Relaxed crystal structures

Mo2Sb3P2 (P4/mmm), relaxed in r2SCAN+rVV10:
{"group": "P4/mmm", "cell": {"a": 3.125, "c": 14.306}, "sites": [["Mo", "2g", 0, 0, 0.3457], ["Sb", "1a", 0, 0, 0], ["Sb", "2h", 0.5, 0.5, 0.2093], ["P", "2h", 0.5, 0.5, 0.4228]]}

Mo2Sb3P2 (Pmm2), relaxed in r2SCAN+rVV10:
{"group": "Pmm2", "cell": {"a": 3.15, "b": 3.161, "c": 29.939}, "sites": [["Mo", "1a", 0, 0, 0], ["Mo", "1c", 0.5, 0, 0.09], ["Mo", "1a", 0, 0, 0.1851], ["Mo", "1c", 0.5, 0, 0.2779], ["P", "1d", 0.5, 0.5, 0.0274], ["P", "1b", 0, 0.5, 0.1224], ["P", "1d", 0.5, 0.5, 0.2169], ["P", "1b", 0, 0.5, 0.3147], ["Sb", "1b", 0, 0.5, 0.402], ["Sb", "1b", 0, 0.5, 0.5101], ["Sb", "1b", 0, 0.5, 0.6083], ["Sb", "1b", 0, 0.5, 0.715], ["Sb", "1b", 0, 0.5, 0.8135], ["Sb", "1b", 0, 0.5, 0.9219]]}

Mo2Sb3P2 (Pmmm), relaxed in r2SCAN+rVV10:
{"group": "Pmmm", "cell": {"a": 3.136, "b": 3.192, "c": 29.718}, "sites": [["P", "2r", 0, 0.5, 0.0368], ["Mo", "2s", 0.5, 0, 0.0724], ["P", "2t", 0.5, 0.5, 0.1343], ["Mo", "2q", 0, 0, 0.1615], ["Sb", "2r", 0, 0.5, 0.24], ["Sb", "2r", 0, 0.5, 0.3475], ["Sb", "2r", 0, 0.5, 0.4469]]}

Mo2Sb3P2 (Amm2), relaxed in r2SCAN+rVV10:
{"group": "Amm2", "cell": {"a": 3.155, "b": 3.142, "c": 59.838}, "sites": [["Mo", "2a", 0, 0, 0], ["Mo", "2a", 0, 0, 0.5479], ["Mo", "2a", 0, 0, 0.0952], ["Mo", "2a", 0, 0, 0.6419], ["P", "2b", 0.5, 0, 0.5167], ["P", "2b", 0.5, 0, 0.064], ["P", "2b", 0.5, 0, 0.6113], ["P", "2b", 0.5, 0, 0.1603], ["Sb", "2b", 0.5, 0, 0.204], ["Sb", "2b", 0.5, 0, 0.2582], ["Sb", "2b", 0.5, 0, 0.3071], ["Sb", "2b", 0.5, 0, 0.3614], ["Sb", "2b", 0.5, 0, 0.41], ["Sb", "2b", 0.5, 0, 0.4668]]}

Mo2Sb3P2 (Pmm2), relaxed in r2SCAN+rVV10:
{"group": "Pmm2", "cell": {"a": 3.167, "b": 3.151, "c": 163.08}, "sites": [["Mo", "1a", 0, 0, 0.0005], ["Mo", "1c", 0.5, 0, 0.017], ["Mo", "1a", 0, 0, 0.0344], ["Mo", "1c", 0.5, 0, 0.0517], ["Mo", "1a", 0, 0, 0.069], ["Mo", "1c", 0.5, 0, 0.0863], ["Mo", "1a", 0, 0, 0.1037], ["Mo", "1c", 0.5, 0, 0.121], ["Mo", "1a", 0, 0, 0.1383], ["Mo", "1c", 0.5, 0, 0.1556], ["Mo", "1a", 0, 0, 0.1729], ["Mo", "1c", 0.5, 0, 0.1902], ["Mo", "1a", 0, 0, 0.2075], ["Mo", "1c", 0.5, 0, 0.2248], ["Mo", "1a", 0, 0, 0.2421], ["Mo", "1c", 0.5, 0, 0.2595], ["Mo", "1a", 0, 0, 0.2768], ["Mo", "1c", 0.5, 0, 0.2941], ["Mo", "1a", 0, 0, 0.3114], ["Mo", "1c", 0.5, 0, 0.3287], ["Mo", "1a", 0, 0, 0.346], ["Mo", "1c", 0.5, 0, 0.3631], ["P", "1d", 0.5, 0.5, 0.0055], ["P", "1b", 0, 0.5, 0.0229], ["P", "1d", 0.5, 0.5, 0.0403], ["P", "1b", 0, 0.5, 0.0576], ["P", "1d", 0.5, 0.5, 0.0749], ["P", "1b", 0, 0.5, 0.0922], ["P", "1d", 0.5, 0.5, 0.1095], ["P", "1b", 0, 0.5, 0.1268], ["P", "1d", 0.5, 0.5, 0.1441], ["P", "1b", 0, 0.5, 0.1615], ["P", "1d", 0.5, 0.5, 0.1788], ["P", "1b", 0, 0.5, 0.1961], ["P", "1d", 0.5, 0.5, 0.2134], ["P", "1b", 0, 0.5, 0.2307], ["P", "1d", 0.5, 0.5, 0.248], ["P", "1b", 0, 0.5, 0.2653], ["P", "1d", 0.5, 0.5, 0.2826], ["P", "1b", 0, 0.5, 0.2999], ["P", "1d", 0.5, 0.5, 0.3173], ["P", "1b", 0, 0.5, 0.3346], ["P", "1d", 0.5, 0.5, 0.3519], ["P", "1b", 0, 0.5, 0.3698], ["Sb", "1b", 0, 0.5, 0.3859], ["Sb", "1b", 0, 0.5, 0.4056], ["Sb", "1b", 0, 0.5, 0.4237], ["Sb", "1b", 0, 0.5, 0.443], ["Sb", "1b", 0, 0.5, 0.4614], ["Sb", "1b", 0, 0.5, 0.4804], ["Sb", "1b", 0, 0.5, 0.4989], ["Sb", "1b", 0, 0.5, 0.5178], ["Sb", "1b", 0, 0.5, 0.5364], ["Sb", "1b", 0, 0.5, 0.5552], ["Sb", "1b", 0, 0.5, 0.5738], ["Sb", "1b", 0, 0.5, 0.5926], ["Sb", "1b", 0, 0.5, 0.6112], ["Sb", "1b", 0, 0.5, 0.6299], ["Sb", "1b", 0, 0.5, 0.6487], ["Sb", "1b", 0, 0.5, 0.6674], ["Sb", "1b", 0, 0.5, 0.6861], ["Sb", "1b", 0, 0.5, 0.7048], ["Sb", "1b", 0, 0.5, 0.7235], ["Sb", "1b", 0, 0.5, 0.7422], ["Sb", "1b", 0, 0.5, 0.7609], ["Sb", "1b", 0, 0.5, 0.7796], ["Sb", "1b", 0, 0.5, 0.7983], ["Sb", "1b", 0, 0.5, 0.817], ["Sb", "1b", 0, 0.5, 0.8357], ["Sb", "1b", 0, 0.5, 0.8545], ["Sb", "1b", 0, 0.5, 0.8732], ["Sb", "1b", 0, 0.5, 0.8918], ["Sb", "1b", 0, 0.5, 0.9107], ["Sb", "1b", 0, 0.5, 0.9291], ["Sb", "1b", 0, 0.5, 0.9483], ["Sb", "1b", 0, 0.5, 0.9665], ["Sb", "1b", 0, 0.5, 0.9861]]}

Mo2Sb3P2 (P1), relaxed in r2SCAN+rVV10:
{"group": "P1", "cell": {"a": 4.514, "b": 4.479, "c": 74.866, "alpha": 90.6, "beta": 87.43, "gamma": 90.42}, "sites": [["Mo", "1a", 0.25, 0.25, 0.0011], ["Mo", "1a", 0.7472, 0.7472, 0.0011], ["Mo", "1a", 0.4726, 0.0042, 0.0369], ["Mo", "1a", 0.9725, 0.5043, 0.0369], ["Mo", "1a", 0.1945, 0.2607, 0.0747], ["Mo", "1a", 0.6945, 0.7607, 0.0747], ["Mo", "1a", 0.4167, 0.017, 0.1122], ["Mo", "1a", 0.9167, 0.517, 0.1122], ["Mo", "1a", 0.1389, 0.2733, 0.1497], ["Mo", "1a", 0.6388, 0.7734, 0.1497], ["Mo", "1a", 0.361, 0.0297, 0.1873], ["Mo", "1a", 0.861, 0.5297, 0.1873], ["Mo", "1a", 0.0832, 0.286, 0.2248], ["Mo", "1a", 0.5831, 0.7861, 0.2248], ["Mo", "1a", 0.3052, 0.0425, 0.2624], ["Mo", "1a", 0.8054, 0.5424, 0.2624], ["Mo", "1a", 0.0273, 0.299, 0.3], ["Mo", "1a", 0.5274, 0.7988, 0.3], ["Mo", "1a", 0.2516, 0.0541, 0.337], ["Mo", "1a", 0.7483, 0.5561, 0.337], ["P", "1a", 0.2395, 0.7516, 0.0119], ["P", "1a", 0.7426, 0.2484, 0.0118], ["P", "1a", 0.963, 0.0065, 0.0496], ["P", "1a", 0.4632, 0.5064, 0.0496], ["P", "1a", 0.1851, 0.7628, 0.0873], ["P", "1a", 0.6852, 0.2628, 0.0873], ["P", "1a", 0.9073, 0.0191, 0.1248], ["P", "1a", 0.4073, 0.5191, 0.1248], ["P", "1a", 0.1294, 0.7755, 0.1624], ["P", "1a", 0.6295, 0.2755, 0.1624], ["P", "1a", 0.8516, 0.0319, 0.1999], ["P", "1a", 0.3516, 0.5318, 0.1999], ["P", "1a", 0.0738, 0.7882, 0.2375], ["P", "1a", 0.5738, 0.2882, 0.2375], ["P", "1a", 0.7958, 0.0446, 0.2751], ["P", "1a", 0.296, 0.5446, 0.275], ["P", "1a", 0.0181, 0.8011, 0.3126], ["P", "1a", 0.518, 0.3008, 0.3126], ["P", "1a", 0.7432, 0.0584, 0.3512], ["P", "1a", 0.2354, 0.557, 0.3514], ["Sb", "1a", 0.7603, 0.0578, 0.3872], ["Sb", "1a", 0.1924, 0.5655, 0.386], ["Sb", "1a", 0.3019, 0.5579, 0.4308], ["Sb", "1a", 0.7234, 0.066, 0.4287], ["Sb", "1a", 0.8082, 0.0597, 0.4711], ["Sb", "1a", 0.2348, 0.5681, 0.4695], ["Sb", "1a", 0.3348, 0.5578, 0.5136], ["Sb", "1a", 0.7574, 0.0672, 0.5111], ["Sb", "1a", 0.8506, 0.0563, 0.5549], ["Sb", "1a", 0.2764, 0.5663, 0.5526], ["Sb", "1a", 0.3777, 0.5535, 0.5967], ["Sb", "1a", 0.8026, 0.0638, 0.5942], ["Sb", "1a", 0.8987, 0.0507, 0.6383], ["Sb", "1a", 0.3246, 0.5615, 0.6357], ["Sb", "1a", 0.425, 0.5469, 0.6801], ["Sb", "1a", 0.8506, 0.0581, 0.6774], ["Sb", "1a", 0.9494, 0.0436, 0.7217], ["Sb", "1a", 0.3757, 0.5546, 0.7191], ["Sb", "1a", 0.4741, 0.5381, 0.7634], ["Sb", "1a", 0.8998, 0.0504, 0.7607], ["Sb", "1a", 1.0008, 0.033, 0.805], ["Sb", "1a", 0.4274, 0.5449, 0.8025], ["Sb", "1a", 0.5239, 0.524, 0.8465], ["Sb", "1a", 0.9492, 0.039, 0.844], ["Sb", "1a", 0.0442, 0.016, 0.888], ["Sb", "1a", 0.4725, 0.5297, 0.8859], ["Sb", "1a", 0.5667, 0.4993, 0.9294], ["Sb", "1a", 0.9971, 0.0269, 0.927], ["Sb", "1a", 0.0225, -0.0063, 0.9703], ["Sb", "1a", 0.4681, 0.5495, 0.97]]}

Mo2Sb3P2 (Imm2), relaxed in r2SCAN+rVV10:
{"group": "Imm2", "cell": {"a": 3.176, "b": 3.175, "c": 58.458}, "sites": [["Mo", "2a", 0, 0, 0], ["Mo", "2b", 0, 0.5, 0.5458], ["Mo", "2a", 0, 0, 0.0942], ["Mo", "2b", 0, 0.5, 0.6419], ["P", "2a", 0, 0, 0.5137], ["P", "2b", 0, 0.5, 0.0621], ["P", "2a", 0, 0, 0.6103], ["P", "2b", 0, 0.5, 0.1592], ["Sb", "2b", 0, 0.5, 0.6942], ["Sb", "2b", 0, 0.5, 0.7496], ["Sb", "2b", 0, 0.5, 0.8003], ["Sb", "2b", 0, 0.5, 0.854], ["Sb", "2b", 0, 0.5, 0.9047], ["Sb", "2b", 0, 0.5, 0.96]]}

Mo2Sb3P2 (C2/m), relaxed in r2SCAN+rVV10:
{"group": "C2/m", "cell": {"a": 8.703, "b": 3.125, "c": 11.099, "beta": 99.11}, "sites": [["Mo", "4i", 0.1014, 0, 0.108], ["P", "4i", 0.3752, 0, 0.0649], ["Sb", "4i", 0.7119, 0, 0.3125], ["Sb", "2d", 0, 0.5, 0.5]]}

MoSbP (C2/m), relaxed in r2SCAN+rVV10:
{"group": "C2/m", "cell": {"a": 9.563, "b": 3.338, "c": 7.778, "beta": 116.48}, "sites": [["Mo", "4i", 0.1322, 0, 0.1753], ["P", "4i", 0.4064, 0, 0.092], ["Sb", "4i", 0.1544, 0, 0.555]]}

Mo2Sb3P2 (P1), relaxed in r2SCAN+rVV10:
{"group": "P1", "cell": {"a": 4.521, "b": 4.484, "c": 82.538, "alpha": 89.03, "beta": 89.17, "gamma": 90.43}, "sites": [["Mo", "1a", 0.25, 0.25, 0.001], ["Mo", "1a", 0.7528, 0.7528, 0.001], ["Mo", "1a", 0.4932, -0.0092, 0.0334], ["Mo", "1a", 0.9931, 0.4909, 0.0334], ["Mo", "1a", 0.234, 0.2301, 0.0677], ["Mo", "1a", 0.734, 0.7301, 0.0677], ["Mo", "1a", 0.4749, -0.0306, 0.1016], ["Mo", "1a", 0.975, 0.4694, 0.1016], ["Mo", "1a", 0.2159, 0.2087, 0.1356], ["Mo", "1a", 0.7159, 0.7087, 0.1356], ["Mo", "1a", 0.4568, -0.0519, 0.1696], ["Mo", "1a", 0.9569, 0.448, 0.1696], ["Mo", "1a", 0.1978, 0.1873, 0.2036], ["Mo", "1a", 0.6978, 0.6873, 0.2036], ["Mo", "1a", 0.4386, -0.0733, 0.2377], ["Mo", "1a", 0.9388, 0.4266, 0.2377], ["Mo", "1a", 0.1797, 0.1659, 0.2717], ["Mo", "1a", 0.6796, 0.6659, 0.2717], ["Mo", "1a", 0.4204, -0.0946, 0.3057], ["Mo", "1a", 0.9216, 0.404, 0.3057], ["Mo", "1a", 0.1558, 0.1495, 0.3395], ["Mo", "1a", 0.661, 0.6466, 0.3393], ["P", "1a", 0.2508, 0.7463, 0.0107], ["P", "1a", 0.7477, 0.2494, 0.0108], ["P", "1a", 0.9902, -0.0128, 0.045], ["P", "1a", 0.49, 0.4872, 0.045], ["P", "1a", 0.231, 0.7265, 0.079], ["P", "1a", 0.731, 0.2265, 0.079], ["P", "1a", 0.9719, -0.0342, 0.113], ["P", "1a", 0.4719, 0.4659, 0.113], ["P", "1a", 0.2129, 0.7051, 0.147], ["P", "1a", 0.7129, 0.2051, 0.147], ["P", "1a", 0.9537, -0.0556, 0.1811], ["P", "1a", 0.4538, 0.4445, 0.1811], ["P", "1a", 0.1947, 0.6837, 0.2151], ["P", "1a", 0.6947, 0.1837, 0.2151], ["P", "1a", 0.9356, -0.077, 0.2491], ["P", "1a", 0.4357, 0.4231, 0.2491], ["P", "1a", 0.1766, 0.6624, 0.2831], ["P", "1a", 0.6765, 0.1623, 0.2831], ["P", "1a", 0.9171, -0.0997, 0.317], ["P", "1a", 0.4187, 0.4026, 0.3171], ["P", "1a", 0.1624, 0.6493, 0.3518], ["P", "1a", 0.6488, 0.1392, 0.3517], ["Sb", "1a", 0.9902, 0.281, 0.3744], ["Sb", "1a", 0.4243, 0.3157, 0.4081], ["Sb", "1a", 0.8387, 0.8177, 0.4048], ["Sb", "1a", -0.0645, 0.8059, 0.4437], ["Sb", "1a", 0.3588, 0.3115, 0.4431], ["Sb", "1a", 0.4855, 0.2891, 0.4828], ["Sb", "1a", 0.9029, 0.7961, 0.4801], ["Sb", "1a", 0.0218, 0.7722, 0.5202], ["Sb", "1a", 0.4429, 0.2783, 0.5183], ["Sb", "1a", 0.5681, 0.2547, 0.5582], ["Sb", "1a", -0.0115, 0.7615, 0.5558], ["Sb", "1a", 0.1132, 0.737, 0.5961], ["Sb", "1a", 0.5343, 0.2438, 0.5937], ["Sb", "1a", 0.6604, 0.2193, 0.634], ["Sb", "1a", 0.0818, 0.7263, 0.6315], ["Sb", "1a", 0.207, 0.7013, 0.6718], ["Sb", "1a", 0.6287, 0.2085, 0.6693], ["Sb", "1a", 0.7549, 0.1828, 0.7097], ["Sb", "1a", 0.1767, 0.6901, 0.7072], ["Sb", "1a", 0.3026, 0.6641, 0.7475], ["Sb", "1a", 0.7247, 0.1717, 0.7451], ["Sb", "1a", 0.8503, 0.144, 0.7854], ["Sb", "1a", 0.272, 0.6523, 0.7829], ["Sb", "1a", 0.3997, 0.6232, 0.8232], ["Sb", "1a", 0.8222, 0.1319, 0.8208], ["Sb", "1a", 0.9467, 0.0986, 0.8609], ["Sb", "1a", 0.3679, 0.6097, 0.8586], ["Sb", "1a", 0.4897, 0.575, 0.8985], ["Sb", "1a", 0.9138, 0.085, 0.8966], ["Sb", "1a", 0.0367, 0.0368, 0.9362], ["Sb", "1a", 0.4638, 0.5638, 0.9339], ["Sb", "1a", 0.5103, 0.51, 0.9732], ["Sb", "1a", 0.955, 0.067, 0.9729]]}

Mo2Sb3P2 (P3m1), relaxed in r2SCAN+rVV10:
{"group": "P3m1", "cell": {"a": 3.249, "c": 31.938}, "sites": [["Mo", "1a", 0, 0, 0], ["Mo", "1a", 0, 0, 0.0985], ["Mo", "1a", 0, 0, 0.1975], ["Mo", "1a", 0, 0, 0.2964], ["P", "1b", "1/3", "2/3", 0.0486], ["P", "1b", "1/3", "2/3", 0.1481], ["P", "1b", "1/3", "2/3", 0.2467], ["P", "1b", "1/3", "2/3", 0.3439], ["Sb", "1b", "1/3", "2/3", 0.4248], ["Sb", "1b", "1/3", "2/3", 0.5299], ["Sb", "1b", "1/3", "2/3", 0.6225], ["Sb", "1b", "1/3", "2/3", 0.7293], ["Sb", "1b", "1/3", "2/3", 0.8205], ["Sb", "1b", "1/3", "2/3", 0.9356]]}

Mo2Sb3P2 (P-1), relaxed in r2SCAN+rVV10:
{"group": "P-1", "cell": {"a": 4.52, "b": 4.554, "c": 44.062, "alpha": 85.93, "beta": 90.36, "gamma": 90.57}, "sites": [["Mo", "2i", -0.0021, 0.2774, 0.46], ["Mo", "2i", -0.009, 0.3632, 0.3354], ["Mo", "2i", 0.2553, 0.4286, 0.6039], ["Mo", "2i", 0.2437, 0.0718, 0.3961], ["Mo", "2i", 0.5096, 0.1358, 0.6648], ["Mo", "2i", 0.5023, 0.2224, 0.54], ["Sb", "2i", 0.2454, 0.3892, 0.2081], ["Sb", "2i", 0.2351, 0.3276, 0.1438], ["Sb", "2i", 0.2491, 0.2369, 0.0687], ["Sb", "2i", 0.2456, 0.2899, 0.0027], ["Sb", "2i", 0.2608, 0.1835, 0.9261], ["Sb", "2i", 0.2308, 0.6545, 0.2825], ["Sb", "2i", 0.2588, 0.0031, 0.7757], ["Sb", "2i", 0.2572, 0.2532, 0.8605], ["Sb", "2i", 0.3302, 0.7833, 0.7154], ["P", "2i", -0.0011, 0.7617, 0.4829], ["P", "2i", -0.0079, 0.8497, 0.3535], ["P", "2i", 0.2548, 0.9431, 0.5828], ["P", "2i", 0.2456, 0.5572, 0.4172], ["P", "2i", 0.5077, 0.6488, 0.6465], ["P", "2i", 0.5009, 0.7382, 0.5171]]}
